Relaxed structures from a DFT study of CH3C(C)CH3 adsorbed on Ru(10-11)

They can include metastable forms and reference structures, such as a clean host or a free molecule. Learned potentials proposed many of the starting structures, and made any amorphous part.

A slab (C4H6Ru56), relaxed in rev-vdW-DF2 with the first 28 atoms held:
66
Lattice="9.7555 0 0 -4.8777 9.4871 0 0 0 22.5" pbc="T T F"
Ru 3.493 0 6
Ru 8.371 1.355 6
Ru 3.493 2.711 6
Ru -1.385 4.066 6
Ru 3.493 5.421 6
Ru -1.385 6.777 6
Ru 3.493 8.132 6
Ru 0.866 0 6.343
Ru 5.743 1.355 6.343
Ru 0.866 2.711 6.343
Ru 5.744 4.066 6.343
Ru 0.866 5.421 6.343
Ru 5.744 6.777 6.343
Ru 0.866 8.132 6.343
Ru 7.241 0 8.058
Ru 2.363 1.355 8.058
Ru 7.241 2.711 8.058
Ru 2.363 4.066 8.058
Ru -2.515 5.421 8.058
Ru 2.363 6.777 8.058
Ru -2.515 8.132 8.058
Ru 4.614 0 8.401
Ru -0.264 1.355 8.401
Ru 4.614 2.711 8.401
Ru -0.264 4.066 8.401
Ru 4.614 5.421 8.401
Ru -0.264 6.777 8.401
Ru 4.614 8.132 8.401
Ru 1.22 0.008 10.124
Ru 6.111 1.365 10.131
Ru 1.226 5.427 10.139
Ru 6.104 6.795 10.145
Ru 1.218 2.715 10.159
Ru 6.095 4.077 10.154
Ru 1.232 8.14 10.167
Ru 8.364 0.011 10.477
Ru 3.475 1.347 10.502
Ru 8.35 2.729 10.481
Ru 3.471 4.066 10.487
Ru -1.402 5.438 10.499
Ru 3.47 6.772 10.473
Ru -1.406 8.141 10.466
Ru 0.131 1.356 12.143
Ru 5.007 2.727 12.138
Ru 0.126 4.068 12.148
Ru 5.003 5.433 12.141
Ru 5.017 8.148 12.123
Ru 0.14 6.816 12.219
Ru 0.149 9.464 12.181
Ru 7.216 1.359 12.418
Ru 2.336 2.731 12.431
Ru 7.212 4.061 12.426
Ru 2.327 5.431 12.426
Ru 2.403 8.141 12.437
Ru 2.369 0.044 12.537
Ru -2.514 6.732 12.458
C -1.152 8.107 13.345
C -1.629 8.722 14.538
H 4.862 0.699 14.699
H -3.261 7.285 14.833
C 4.085 0.224 15.317
C -2.674 8.034 15.392
H 3.456 1.017 15.753
H -3.379 8.761 15.824
H -2.171 7.512 16.227
H -0.292 9.184 16.152

A slab (C4H6Ru56), relaxed in rev-vdW-DF2 with the first 28 atoms held:
66
Lattice="9.7555 0 0 -4.8777 9.4871 0 0 0 22.5" pbc="T T F"
Ru 3.493 0 6
Ru 8.371 1.355 6
Ru 3.493 2.711 6
Ru -1.385 4.066 6
Ru 3.493 5.421 6
Ru -1.385 6.777 6
Ru 3.493 8.132 6
Ru 0.866 0 6.343
Ru 5.743 1.355 6.343
Ru 0.866 2.711 6.343
Ru 5.744 4.066 6.343
Ru 0.866 5.421 6.343
Ru 5.744 6.777 6.343
Ru 0.866 8.132 6.343
Ru 7.241 0 8.058
Ru 2.363 1.355 8.058
Ru 7.241 2.711 8.058
Ru 2.363 4.066 8.058
Ru -2.515 5.421 8.058
Ru 2.363 6.777 8.058
Ru -2.515 8.132 8.058
Ru 4.614 0 8.401
Ru -0.264 1.355 8.401
Ru 4.614 2.711 8.401
Ru -0.264 4.066 8.401
Ru 4.614 5.421 8.401
Ru -0.264 6.777 8.401
Ru 4.614 8.132 8.401
Ru 6.099 1.356 10.139
Ru 6.09 4.071 10.147
Ru 6.113 6.777 10.12
Ru 1.216 8.138 10.143
Ru 1.226 0.007 10.154
Ru 1.223 2.719 10.152
Ru 1.22 5.434 10.159
Ru 8.351 0.009 10.459
Ru 3.462 1.365 10.484
Ru 8.362 2.706 10.5
Ru 3.469 4.074 10.492
Ru -1.404 5.417 10.487
Ru 3.472 6.789 10.49
Ru -1.405 8.137 10.484
Ru 5.001 0.001 12.139
Ru 5.002 2.718 12.144
Ru 0.135 4.089 12.149
Ru 5.005 5.426 12.136
Ru 0.12 1.356 12.234
Ru 0.137 6.796 12.151
Ru 4.996 8.138 12.167
Ru 2.396 0.006 12.444
Ru 7.202 1.373 12.438
Ru 2.355 2.732 12.439
Ru 7.208 4.077 12.415
Ru 2.34 5.431 12.434
Ru -2.556 6.784 12.413
Ru 2.363 8.129 12.498
C 3.807 9.469 13.334
C 9.301 0.705 14.401
H -3.563 8.92 14.637
H 7.566 2.039 14.682
C 0.701 0.155 15.208
C 8.485 1.703 15.203
H -0.683 2.602 15.443
H 1.349 0.967 15.572
H -4.564 9.101 16.093
H 8.166 1.234 16.153

A slab (C4H6Ru56), relaxed in rev-vdW-DF2 with the first 28 atoms held:
66
Lattice="9.7555 0 0 -4.8777 9.4871 0 0 0 22.5" pbc="T T F"
Ru 3.493 0 6
Ru 8.371 1.355 6
Ru 3.493 2.711 6
Ru -1.385 4.066 6
Ru 3.493 5.421 6
Ru -1.385 6.777 6
Ru 3.493 8.132 6
Ru 0.866 0 6.343
Ru 5.743 1.355 6.343
Ru 0.866 2.711 6.343
Ru 5.744 4.066 6.343
Ru 0.866 5.421 6.343
Ru 5.744 6.777 6.343
Ru 0.866 8.132 6.343
Ru 7.241 0 8.058
Ru 2.363 1.355 8.058
Ru 7.241 2.711 8.058
Ru 2.363 4.066 8.058
Ru -2.515 5.421 8.058
Ru 2.363 6.777 8.058
Ru -2.515 8.132 8.058
Ru 4.614 0 8.401
Ru -0.264 1.355 8.401
Ru 4.614 2.711 8.401
Ru -0.264 4.066 8.401
Ru 4.614 5.421 8.401
Ru -0.264 6.777 8.401
Ru 4.614 8.132 8.401
Ru 6.103 1.365 10.149
Ru 1.226 8.146 10.149
Ru 1.222 2.731 10.164
Ru 6.099 4.069 10.15
Ru 1.228 5.427 10.152
Ru 6.108 6.787 10.153
Ru -3.641 9.481 10.165
Ru -1.379 8.108 10.443
Ru 8.36 0.006 10.477
Ru 3.464 1.359 10.49
Ru -1.389 2.716 10.485
Ru 3.483 4.08 10.475
Ru -1.406 5.428 10.491
Ru 3.472 6.782 10.487
Ru 4.987 -0.001 12.133
Ru 5.008 2.719 12.145
Ru 5.021 5.42 12.142
Ru 0.13 6.801 12.142
Ru 4.994 8.105 12.144
Ru 0.136 1.373 12.177
Ru 0.114 4.117 12.152
Ru 7.214 1.358 12.417
Ru 7.222 4.055 12.425
Ru 2.345 5.449 12.422
Ru -2.531 6.795 12.433
Ru 2.349 8.155 12.425
Ru 2.386 2.778 12.51
Ru -2.535 9.465 12.507
C 1.446 1.317 13.708
C 1.819 2.176 14.748
H -0.052 3.285 14.767
H 3.752 1.226 15.06
C 0.822 3.097 15.409
C 3.055 1.9 15.575
H 1.286 4.06 15.672
H 3.579 2.838 15.816
H 0.464 2.635 16.348
H 2.756 1.436 16.532

A slab (C4H6Ru56), relaxed in rev-vdW-DF2 with the first 28 atoms held:
66
Lattice="9.7555 0 0 -4.8777 9.4871 0 0 0 22.5" pbc="T T F"
Ru 3.493 0 6
Ru 8.371 1.355 6
Ru 3.493 2.711 6
Ru -1.385 4.066 6
Ru 3.493 5.421 6
Ru -1.385 6.777 6
Ru 3.493 8.132 6
Ru 0.866 0 6.343
Ru 5.743 1.355 6.343
Ru 0.866 2.711 6.343
Ru 5.744 4.066 6.343
Ru 0.866 5.421 6.343
Ru 5.744 6.777 6.343
Ru 0.866 8.132 6.343
Ru 7.241 0 8.058
Ru 2.363 1.355 8.058
Ru 7.241 2.711 8.058
Ru 2.363 4.066 8.058
Ru -2.515 5.421 8.058
Ru 2.363 6.777 8.058
Ru -2.515 8.132 8.058
Ru 4.614 0 8.401
Ru -0.264 1.355 8.401
Ru 4.614 2.711 8.401
Ru -0.264 4.066 8.401
Ru 4.614 5.421 8.401
Ru -0.264 6.777 8.401
Ru 4.614 8.132 8.401
Ru 1.233 0.009 10.147
Ru 6.111 6.781 10.146
Ru 1.224 8.138 10.143
Ru 6.098 1.363 10.152
Ru 1.213 2.718 10.154
Ru 6.093 4.072 10.154
Ru 1.22 5.43 10.153
Ru 8.348 0.006 10.486
Ru 3.469 1.371 10.477
Ru 8.354 2.71 10.501
Ru 3.478 4.077 10.5
Ru -1.409 5.415 10.48
Ru 3.474 6.781 10.485
Ru -1.373 8.137 10.488
Ru 5.037 8.136 12.146
Ru 0.132 1.359 12.153
Ru 5.006 2.719 12.155
Ru 0.132 4.071 12.153
Ru 5.01 5.423 12.153
Ru 0.117 6.81 12.195
Ru 0.121 9.471 12.192
Ru 2.328 0.011 12.422
Ru 7.238 1.405 12.43
Ru 2.342 2.705 12.428
Ru 7.221 4.081 12.428
Ru 2.362 5.389 12.43
Ru -2.552 6.778 12.425
Ru 2.453 8.136 12.469
C 0.72 8.143 13.608
C 1.657 8.138 14.656
H 6.628 0.821 14.824
H 1.737 5.965 14.809
C 1.986 6.865 15.403
C 1.989 9.403 15.414
H 3.05 6.832 15.679
H 3.051 9.428 15.697
H 1.392 6.808 16.335
H 1.389 9.457 16.342
